Relaxed structures: amorphous Al54Hf26Si12Y8 oxide

A learned potential made each cell by melting and quenching, and DFT then relaxed it at 0 K.

A cell of the glass, with its volume free (Al21Hf10O64Si4Y3), relaxed in r2SCAN+rVV10:
102
Lattice="10.5444 0 0 0 10.5444 0 0 0 10.5444" pbc="T T T"
O 8.67 0.263 0.06
Al 5.771 1.137 0.098
O 7 2.462 0.149
O 4.177 1.861 0.347
O 3.868 7.334 0.31
O 9.673 2.945 0.457
Hf 0.828 4.032 0.478
O 10.379 5.864 0.504
Al 10.232 10.066 0.476
O 2.619 5.216 0.811
O 9.363 8.556 0.865
Al 7.616 9.37 0.904
O 7.51 4.901 1.019
O 5.9 10.203 0.983
Al 10.357 7.315 1.493
O 6.327 7.872 1.518
O 1.448 7.974 1.529
O 3.425 9.749 1.559
O 0.731 0.251 1.69
Hf 3.874 3.48 1.705
O 1.837 2.893 1.823
Al 2.87 6.876 1.804
Hf 8.144 3.089 1.96
Al 5.004 9.122 2.274
Al 1.945 9.6 2.493
O 7.874 9.929 2.531
O 4.828 4.832 2.815
Al 0.821 1.731 2.851
O 6.759 2.017 2.873
Y 7.423 6.38 2.883
O 4.058 7.641 2.902
O 9.746 6.852 3.065
O 9.844 2.58 3.186
O 4.184 2.029 3.3
O 2.3 5.979 3.338
O 8.149 4.417 3.432
O 1.993 0.498 3.777
O 5.495 9.754 3.924
O 10.019 10.099 3.876
O 1.703 8.614 4.028
Si 8.45 9.839 3.976
Hf 4.223 6.09 4.266
Si 3.022 1.642 4.392
O 1.865 2.76 4.43
Hf 0.735 6.753 4.393
Hf 5.955 1.218 4.45
O 5.997 6.936 4.482
Al 9.365 3.87 4.61
O 0.316 4.773 4.732
O 7.924 8.503 4.774
O 7.919 0.509 4.987
Al 0.633 9.604 5.016
Al 6.138 8.614 5.265
Al 1.864 4.221 5.503
O 3.706 4.391 5.462
O 3.939 1.231 5.654
O 6.21 2.818 5.83
O 8.42 5.071 5.844
O 0 8.063 5.811
O 9.028 2.71 5.934
O 1.827 6.082 6.107
Al 9.135 1.009 6.305
O 4.134 7.107 6.339
O 0.161 0.072 6.399
O 5.719 10.193 6.45
Al 4.863 3.749 6.618
Al 7.602 3.723 6.616
Y 8.63 6.988 6.767
O 6.587 7.825 6.931
O 1.612 3.366 6.978
Si 2.725 6.897 7.185
O 5.872 5.033 7.282
Al 4.615 0.803 7.379
O 8.122 0.782 7.726
Al 5.356 6.775 7.689
O 2.202 8.343 7.704
O 8.804 8.993 7.718
O 4.406 2.634 7.886
Hf 0.219 9.019 7.863
Hf 6.914 9.605 8.119
Si 0.855 3.142 8.309
O 10.464 7.081 8.28
O 10.367 1.932 8.414
O 7.686 3.374 8.357
O 3.214 5.957 8.424
O 3.228 0.513 8.521
O 4.902 8.531 8.788
O 5.828 0.66 8.927
O 8.161 5.88 8.906
O 0.186 4.46 9.004
Al 3.469 2.101 9.28
Hf 8.6 1.855 9.358
Al 9.814 5.932 9.351
O 5.633 6.282 9.459
O 1.95 2.945 9.578
Hf 6.775 4.586 9.742
O 0.753 9.717 9.664
Y 3.021 9.295 9.811
O 7.197 8.651 9.854
Al 3.884 5.723 10.036
Al 5.682 7.843 10.328
O 4.765 4.244 10.491

A cell of the glass, with its volume free (Al19Hf9O61Si5Y3), relaxed in r2SCAN+rVV10:
97
Lattice="10.5181 0 0 0 10.5181 0 0 0 10.5181" pbc="T T T"
O 3.92 7.377 0.013
O 9.62 6.124 0.253
O 8.952 1.291 0.464
Al 1.867 2.855 0.501
O 3.629 2.992 0.451
O 6.592 6.289 0.493
O 6.493 2.932 0.796
Al 10.375 4.591 0.8
O 1.334 8.92 0.904
Hf 0.018 0.263 1.049
O 8.832 9.349 1.071
O 6.502 10.022 1.282
Al 8.067 2.492 1.399
O 1.47 4.692 1.408
Si 4.9 10.239 1.463
O 8.913 4.051 1.595
Hf 5.065 6.88 1.556
O 1.011 2.035 1.924
Hf 7.99 5.953 1.896
O 4.298 5.193 2.141
O 4.193 8.874 2.118
Al 2.41 8.432 2.167
Y 4.982 3.14 2.305
O 4.512 0.899 2.485
Al 7.985 10.07 2.53
Al 2.615 5.162 2.62
O 7.759 1.445 2.877
O 9.374 6.873 2.931
O 6.549 7.227 2.872
O 9.906 10.438 2.985
O 2.617 6.901 3.077
O 6.93 4.588 3.159
Si 1.383 2.591 3.419
O 2.727 3.535 3.382
O 2.045 9.203 3.717
O 0.101 3.343 3.968
O 7.251 9.384 4.053
O 1.781 1.247 4.254
Al 7.315 1.927 4.498
O 5.641 2.393 4.507
Y 3.904 0.733 4.611
Al 9.369 7.084 4.642
Al 6.441 7.769 4.574
Si 7.199 4.806 4.736
Al 3.082 7.96 4.686
Hf 0.464 10.175 4.666
O 7.701 6.34 5.017
O 4.73 7.177 4.957
O 8.162 3.479 5.148
O 9.495 8.791 5.26
Al 9.921 3.012 5.507
O 10.273 5.987 5.547
O 5.824 4.738 5.621
O 10.023 1.194 5.669
O 3.69 9.451 5.722
O 7.407 0.823 5.828
Al 7.975 9.668 5.805
O 3.659 2.326 5.975
O 1.978 7.54 6.019
O 2.752 5.048 6.127
Al 5.225 3.124 6.203
O 6.9 8.351 6.31
O 0.517 3.739 6.626
Hf 4.451 5.965 6.69
O 1.156 9.934 6.65
Hf 1.066 5.867 6.941
Al 2.64 8.913 7.058
O 6.371 2.61 7.373
Hf 2.573 3.206 7.419
Al 7.585 1.404 7.615
Hf 10.393 0.557 7.716
O 4.436 4.117 7.738
O 8.447 10.193 7.684
O 3.707 7.603 7.779
O 9.149 2.289 7.902
Al 7.073 7.701 7.922
O 5.879 6.438 8.131
O 1.141 1.959 8.195
O 9.712 5.217 8.284
Al 10.491 3.507 8.432
O 1.719 4.634 8.536
O 3.647 1.57 8.56
O 0.628 7.299 8.82
O 8.563 7.622 8.804
O 2.468 9.612 8.828
Al 4.848 7.617 9.12
O 6.249 8.753 9.139
O 6.882 1.005 9.245
Si 9.691 6.543 9.198
Y 5.388 2.739 9.414
O 10.322 9.966 9.524
Si 3.045 0.486 9.582
Al 1.119 8.753 9.686
Hf 7.823 9.912 9.89
O 0.268 3.325 10.197
O 1.821 0.996 10.508
O 4.28 10.492 10.509

A cell of the glass, with its volume free (Al21Hf10O64Si4Y3), relaxed in r2SCAN+rVV10:
102
Lattice="10.4728 0 0 0 10.4728 0 0 0 10.4728" pbc="T T T"
O 6.769 6.211 0.022
O 1.869 9.831 0.111
O 7.093 9.214 0.249
Al 2.854 8.186 0.383
O 9.72 6.092 0.576
O 8.808 1.991 0.677
Al 6.105 4.725 0.745
O 2.064 6.678 0.671
O 4.403 4.03 0.78
Al 2.249 0.891 0.977
Al 9.567 0.442 1.213
Y 8.086 7.476 1.23
Hf 5.444 9.668 1.325
Hf 0.917 5.364 1.477
O 0.651 1.168 1.751
O 3.62 0.418 1.923
Al 8.538 3.143 1.975
O 7.116 4.037 2.077
O 3.675 8.423 2.128
O 5.338 5.673 2.243
O 2.023 3.789 2.288
O 6.475 0.682 2.376
Al 3.739 4.455 2.416
O 8.818 9.942 2.518
O 9.905 4.109 2.609
O 6.162 8.316 2.665
Al 4.687 7.149 3.101
Si 7.815 0.572 3.249
O 8.732 1.943 3.241
O 0.61 6.302 3.248
O 8.392 6.638 3.206
O 3.264 5.895 3.408
Al 3.193 9.631 3.368
Hf 0.52 2.481 3.462
O 4.667 3.38 3.524
O 1.453 9.285 3.489
Hf 6.353 4.681 3.867
Al 9.575 5.534 3.944
O 2.249 1.719 4.045
Al 3.95 1.996 4.308
O 4.305 0.23 4.386
O 8.272 4.507 4.617
O 5.739 6.478 4.632
O 3.701 8.086 4.6
Y 7.735 8.149 4.604
Hf 1.966 6.628 4.748
Si 0.583 9.804 4.744
O 7.603 0.125 4.789
O 0.004 0.852 4.79
O 9.974 8.684 5.226
O 0.538 3.287 5.364
O 10.451 5.851 5.588
O 6.14 3.848 5.695
O 6.072 8.786 5.758
Al 4.902 7.483 5.872
Al 4.929 10.05 5.855
O 1.771 10.096 5.857
O 3.567 2.387 6.02
O 2.398 5.135 6.1
Hf 1.707 1.691 6.19
O 8.219 6.726 6.301
Al 0.797 4.591 6.632
Hf 7.831 4.598 6.615
O 1.742 7.627 6.564
Hf 7.585 0.625 6.787
O 5.582 0.837 6.875
Y 4.453 4.318 7.01
O 8.171 2.478 7.051
O 4.179 6.539 7.077
Hf 9.924 7.621 7.07
O 4.059 9.194 7.144
Al 2.238 9.222 7.373
O 8.513 9.411 7.499
O 1.261 3.168 7.753
O 6.427 5.309 7.823
O 2.523 0.656 7.903
Al 2.559 6.446 7.905
O 0.652 5.997 8.093
O 0.569 9.141 8.078
Al 4.28 1.079 8.177
O 9.051 4.381 8.322
O 6.12 8.181 8.427
O 4.519 2.729 8.614
O 3.108 4.983 8.847
Al 6.95 6.667 8.794
O 7.5 0.773 8.877
O 8.755 7.09 8.855
O 2.929 8.075 8.858
Si 4.627 8.743 8.862
O 0.075 1.455 9.234
Hf 8.252 2.607 9.242
Al 7.984 9.568 9.245
Si 1.011 2.785 9.331
Al 9.861 5.603 9.349
Al 0.543 10.177 9.422
O 4.71 10.342 9.385
Al 3.629 3.622 9.791
O 6.864 3.578 10.032
O 0.395 4.057 10.136
O 2.353 2.33 10.223
O 9.535 9.779 10.308
O 4.609 8.214 10.468

A cell of the glass, with its volume free (Al19Hf10O63Si5Y3), relaxed in r2SCAN+rVV10:
100
Lattice="10.5212 0 0 0 10.5212 0 0 0 10.5212" pbc="T T T"
Si 6.389 2.134 0.079
O 7.604 9.109 0.416
O 4.168 10.085 0.379
Al 1.769 6.491 0.606
O 9.381 0.987 0.746
Al 3.544 3.86 0.683
Al 9.665 5.382 0.749
O 0.113 6.758 0.746
O 5.758 7.219 0.898
O 2.093 0.674 1.064
O 3.114 7.442 1.208
O 5.139 4.826 1.438
O 8.104 5.782 1.476
O 6.32 1.917 1.693
O 2.142 4.999 1.707
Hf 7.452 7.85 1.971
O 1.085 9.067 2.128
Hf 3.08 9.656 2.072
O 3.863 2.958 2.182
Y 0.333 0.845 2.287
O 10.068 4.438 2.313
Hf 4.487 6.593 2.522
Al 5.586 3.412 2.635
O 9.2 8.09 2.655
Si 1.112 4.274 2.845
Al 6.152 0.567 2.88
O 1.404 2.692 2.938
O 4.435 0.443 3.001
Al 8.427 4.904 3
O 6.848 9.477 3.094
Si 0.063 8.535 3.283
O 7.187 3.775 3.416
O 4.067 8.341 3.434
O 6.376 6.741 3.494
O 2.089 0.336 3.777
Hf 3.265 1.975 3.84
O 10.294 9.951 4.121
O 7.213 1.12 4.181
O 0.581 7.375 4.231
O 5.18 2.802 4.301
O 3.696 5.943 4.341
O 1.215 4.791 4.368
O 8.727 5.653 4.524
Al 7.308 9.927 4.858
Al 6.908 2.707 4.966
Al 7.333 6.637 5.004
Al 3.608 7.654 4.99
Al 1.198 10.329 5.306
O 2.681 3.034 5.526
Al 2.749 4.864 5.482
O 7.802 8.289 5.476
O 2.286 8.727 5.464
O 8.654 2.815 5.71
O 5.739 10.136 5.746
Al 0.867 7.609 5.94
O 0.314 1.366 6.129
Y 10.117 4.806 6.09
O 8.355 0.182 6.287
O 2.593 0.429 6.37
O 6.771 5.749 6.401
O 1.881 6.193 6.416
Si 9.26 1.536 6.546
O 4.258 7.839 6.602
O 0.256 9.253 6.646
O 9.925 6.871 6.735
O 6.17 2.515 6.887
Al 1.959 2.066 6.97
O 3.921 4.943 6.967
Al 3.43 9.446 6.968
Hf 8.805 8.481 7.287
Hf 6.17 0.487 7.373
O 0.949 3.52 7.646
O 8.619 4.548 7.853
Si 7.414 5.667 7.878
O 3.399 2.324 8.075
Hf 4.847 3.63 8.081
Hf 3.216 6.569 8.092
O 9.04 1.735 8.214
O 2.325 8.509 8.21
O 7.284 9.559 8.246
O 4.486 10.291 8.223
Al 0.934 9.581 8.3
O 7.886 7.082 8.457
O 1.511 0.623 8.766
O 6.337 5.017 8.934
O 9.887 9.243 8.99
Al 8.855 3.304 9.084
O 4.806 7.153 9.102
Al 1.223 4.09 9.293
O 1.758 5.825 9.419
O 6.644 0.801 9.726
O 3.994 4.867 9.716
Y 5.656 8.97 9.797
Hf 3.072 1.102 9.881
Hf 8.588 10.473 9.888
O 10.097 4.148 10.044
O 4.874 2.573 10.145
O 7.559 3.147 10.23
Al 5.395 5.869 10.235
O 2.216 3.032 10.321

A cell of the glass, with its volume free (Al21Hf10O64Si4Y3), relaxed in r2SCAN+rVV10:
102
Lattice="10.5337 0 0 0 10.5337 0 0 0 10.5337" pbc="T T T"
Al 3.055 1.465 0.116
O 0.046 6.698 0.143
O 6.634 9.703 0.091
O 9.406 1.605 0.502
Hf 0.016 3.281 0.622
O 6.214 2.215 0.753
Si 0.085 8.318 0.769
Al 1.736 6.189 0.867
O 9.037 8.556 1.054
Hf 4.903 9.269 1.171
O 1.553 4.429 1.271
O 3.538 6.403 1.334
Si 7.836 5.125 1.425
O 3.725 2.253 1.525
O 0.273 10.222 1.497
O 9.009 4.052 1.699
O 6.36 4.794 1.938
O 1.234 7.781 1.894
O 5.963 7.694 1.991
Al 7.714 8.096 2.076
Al 5.466 2.101 2.364
O 8.316 6.412 2.406
O 5.489 0.261 2.626
O 0.747 2.105 2.633
O 3.385 9.338 2.584
Si 0.069 0.574 2.82
Hf 4.773 5.948 2.954
Hf 2.694 3.153 3.128
O 9.132 0.986 3.373
O 4.776 3.506 3.411
Al 1.904 8.722 3.43
O 2.904 5.168 3.452
O 7.757 9.173 3.489
O 6.769 2.116 3.705
Al 7.463 0.464 3.806
O 0.033 5.127 3.8
Al 4.098 10.414 3.848
Al 8.978 5.717 3.887
O 0.861 10.176 3.898
O 3.131 1.33 4.151
Al 6.396 3.779 4.349
O 4.131 7.288 4.264
Al 1.553 5.718 4.393
Y 9.968 2.988 4.48
O 6.077 5.601 4.463
O 1.154 7.472 4.523
O 8.18 4.294 4.579
O 1.612 3.421 4.826
O 2.82 9.412 5.026
O 8.625 6.852 5.15
Al 7.893 8.583 5.16
O 5.15 10.04 5.207
O 7.583 0.081 5.58
Hf 1.89 0.595 5.783
O 10.52 1.268 5.829
O 6.456 7.904 5.926
Hf 4.271 8.266 5.93
O 1.879 5.495 6.1
O 6.214 3.901 6.173
Hf 7.04 5.921 6.2
O 9.249 8.874 6.229
Hf 0.452 7.893 6.39
Si 1.715 3.849 6.569
O 2.642 2.439 6.663
O 0.049 3.717 6.66
Al 6.087 10.401 6.688
Hf 9.324 0.191 7.041
O 0.837 9.699 7.048
O 5.497 1.489 7.195
O 2.674 7.6 7.188
Al 6.723 2.732 7.302
O 8.416 2.249 7.444
O 3.017 0.231 7.532
Al 3.824 1.749 7.745
O 5.071 9.176 7.667
O 8.211 5.053 7.784
Al 9.391 3.717 7.883
O 0.227 6.608 7.936
Al 1.976 6.037 7.971
O 6.041 6.406 7.992
O 7.341 10.21 8.031
O 2.179 4.317 8.111
O 9.658 0.347 8.946
O 8.356 7.594 8.874
Hf 6.609 8.454 8.896
Y 2.767 9.08 8.887
O 6.597 3.305 8.968
Al 6.756 5.155 9.047
Al 9.483 6.261 9.272
O 4.001 2.313 9.394
O 9.982 4.237 9.464
O 2.497 6.544 9.638
Y 7.659 1.033 9.944
O 5.14 4.965 10.011
O 4.801 7.968 9.996
O 0.798 9.147 10.029
Al 5.279 3.221 10.202
Al 4.152 6.367 10.242
Al 0.136 0.373 10.367
O 1.357 1.688 10.353
O 7.857 5.597 10.39
O 3.607 10.347 10.515

A cell of the glass, with its volume free (Al19Hf9O61Si5Y3), relaxed in r2SCAN+rVV10:
97
Lattice="10.3983 0 0 0 10.3983 0 0 0 10.3983" pbc="T T T"
O 2.323 0.522 0.142
Al 9.585 2.286 0.057
O 0.986 8.651 0.088
O 10.013 6.747 0.383
Hf 4.475 4.07 0.48
O 10.111 0.625 0.562
Al 5.226 7.169 0.647
Al 3.875 0.987 0.75
Si 1.062 10.127 0.764
O 7.914 4.715 0.905
O 3.467 7.732 0.952
O 0.058 3.537 1.152
Hf 1.673 6.776 1.224
O 8.209 2.056 1.321
O 3.627 2.527 1.515
Hf 8.417 6.664 1.468
O 2.381 4.697 1.558
Si 7.621 3.456 1.871
O 5.062 5.514 1.862
O 8.257 8.636 2.064
O 4.333 10.375 2.07
O 6.062 3.251 2.191
O 5.676 7.996 2.256
O 1.054 9.879 2.389
Y 8.772 0.228 2.55
Al 4.009 8.607 2.463
O 0.002 6.011 2.72
Al 10.239 4.204 2.761
Al 2.691 3.159 2.912
O 8.526 3.801 3.229
O 2.574 7.588 3.166
Al 5.364 4.493 3.275
O 8.021 6.664 3.525
Al 6.967 8.216 3.517
Al 4.275 0.694 3.73
O 2.663 1.412 3.674
O 1.098 3.424 3.664
Al 1.318 0.312 3.936
O 4.008 3.65 3.987
O 10.088 0.95 4.149
O 4.172 9.359 4.173
O 7.268 9.919 4.234
Al 9.619 6.537 4.315
Si 2.322 6.985 4.639
O 6.282 4.357 4.749
O 2.526 5.425 4.681
O 5.318 1.479 4.883
O 5.956 7.56 4.893
Al 8.014 4.119 5.127
O 9.739 4.891 5.109
O 0.767 7.249 5.099
Si 4.744 8.439 5.394
O 1.626 9.901 5.435
O 8.071 2.369 5.507
Hf 1.319 4.104 5.605
Al 9.595 1.51 5.733
O 3.376 7.576 5.791
O 8.971 7.337 5.867
Hf 6.812 0.584 6.018
Hf 4.854 3.368 5.993
O 0.444 2.458 6.509
O 5.209 9.548 6.488
O 2.88 3.156 6.571
O 8.797 0.237 6.66
O 7.673 5.106 6.72
Al 0.146 6.756 6.817
Si 8.057 6.658 7.001
O 1.295 5.461 7.094
O 5.957 2.118 7.288
O 4.888 4.902 7.286
Hf 1.819 9.566 7.315
O 3.115 0.661 7.848
O 6.856 7.417 7.751
O 0.71 8.016 7.874
Hf 1.823 2.203 8.129
Y 3.206 6.15 8.145
O 9.242 6.493 8.17
O 3.317 8.433 8.211
O 0.513 0.425 8.252
O 6.785 10.282 8.282
Al 9.079 0.227 8.417
Hf 4.692 9.865 8.491
Y 6.597 5.18 8.778
Al 6.501 1.761 9.01
O 8.357 1.723 9.16
Al 7.114 8.485 9.2
O 8.831 9.024 9.224
O 0.406 3.016 9.302
Al 10.142 7.789 9.363
O 2.912 3.49 9.481
O 6.024 3.362 9.768
O 1.738 5.854 9.843
O 4.733 5.86 9.795
O 5.042 1.009 9.852
O 5.469 8.649 9.876
Al 1.419 4.118 10.396
O 7.105 6.986 10.355
